Relaxed surfaces of AcN2 (C2/c)

Miller indices refer to the conventional cell with roughly a = 7.0 Å, b = 4.2 Å, c = 6.7 Å, beta = 103.5°. A slab's termination, or an adsorbate's site, needn't be the most stable one. Unless it was free, the lattice is the bulk crystal's, which may come from another functional.

A (10-1) slab (6 Ac and 12 N atoms), relaxed in RPBE:
18
Lattice="4.2987 0 0 0 8.6054 0 0 0 21.2351" pbc="T T F"
N 2.712 2.731 7.891
N 3.674 3.603 7.882
N 3.736 7.034 7.891
N 2.775 7.906 7.882
Ac 0.918 1.026 8.053
Ac 1.231 5.329 8.053
N 1.572 0.653 10.62
N 0.578 1.582 10.615
Ac 3.063 3.269 10.618
N 0.578 4.955 10.62
N 1.572 5.885 10.615
Ac 3.385 7.571 10.618
Ac 1.231 1.209 13.182
Ac 0.918 5.512 13.182
N 2.712 3.807 13.344
N 3.736 8.109 13.344
N 3.674 2.934 13.354
N 2.775 7.237 13.354

A (10-1) slab with H added as an adsorbate (12 Ac, 1 H and 24 N atoms), relaxed in RPBE with the first 24 atoms held:
37
Lattice="8.5974 0 0 0 8.6054 0 0 0 21.2351" pbc="T T F"
N 2.712 2.731 6.641
N 7.011 2.731 6.641
N 3.674 3.603 6.632
N 7.972 3.603 6.632
N 3.736 7.034 6.641
N 8.034 7.034 6.641
N 2.775 7.906 6.632
N 7.073 7.906 6.632
Ac 0.918 1.026 6.803
Ac 5.217 1.026 6.803
Ac 1.231 5.329 6.803
Ac 5.53 5.329 6.803
N 1.572 0.653 9.37
N 5.87 0.653 9.37
N 0.578 1.582 9.365
N 4.876 1.582 9.365
Ac 3.063 3.269 9.368
Ac 7.361 3.269 9.368
N 0.578 4.955 9.37
N 4.876 4.955 9.37
N 1.572 5.885 9.365
N 5.87 5.885 9.365
Ac 3.385 7.571 9.368
Ac 7.684 7.571 9.368
Ac 5.496 1.14 11.922
Ac 1.263 1.175 11.928
Ac 0.855 5.438 11.909
Ac 5.206 5.545 11.944
N 3.65 2.897 12.098
N 7.97 2.914 12.119
N 2.683 3.759 12.084
N 7.009 3.778 12.104
N 7.103 7.196 12.105
N 3.792 8.063 12.074
N 8.065 8.075 12.077
N 2.777 7.163 12.524
H 2.766 7.186 13.566

A (10-1) slab (12 Ac and 24 N atoms), relaxed in RPBE with the first 24 atoms held:
36
Lattice="8.5974 0 0 0 8.6054 0 0 0 21.2351" pbc="T T F"
N 2.712 2.731 6.641
N 7.011 2.731 6.641
N 3.674 3.603 6.632
N 7.972 3.603 6.632
N 3.736 7.034 6.641
N 8.034 7.034 6.641
N 2.775 7.906 6.632
N 7.073 7.906 6.632
Ac 0.918 1.026 6.803
Ac 5.217 1.026 6.803
Ac 1.231 5.329 6.803
Ac 5.53 5.329 6.803
N 1.572 0.653 9.37
N 5.87 0.653 9.37
N 0.578 1.582 9.365
N 4.876 1.582 9.365
Ac 3.063 3.269 9.368
Ac 7.361 3.269 9.368
N 0.578 4.955 9.37
N 4.876 4.955 9.37
N 1.572 5.885 9.365
N 5.87 5.885 9.365
Ac 3.385 7.571 9.368
Ac 7.684 7.571 9.368
Ac 1.232 1.206 11.929
Ac 5.529 1.207 11.929
Ac 0.923 5.512 11.929
Ac 5.22 5.512 11.929
N 3.675 2.933 12.107
N 7.974 2.932 12.108
N 2.714 3.803 12.093
N 7.014 3.803 12.094
N 2.779 7.233 12.107
N 7.076 7.234 12.108
N 3.738 8.107 12.093
N 8.037 8.105 12.094
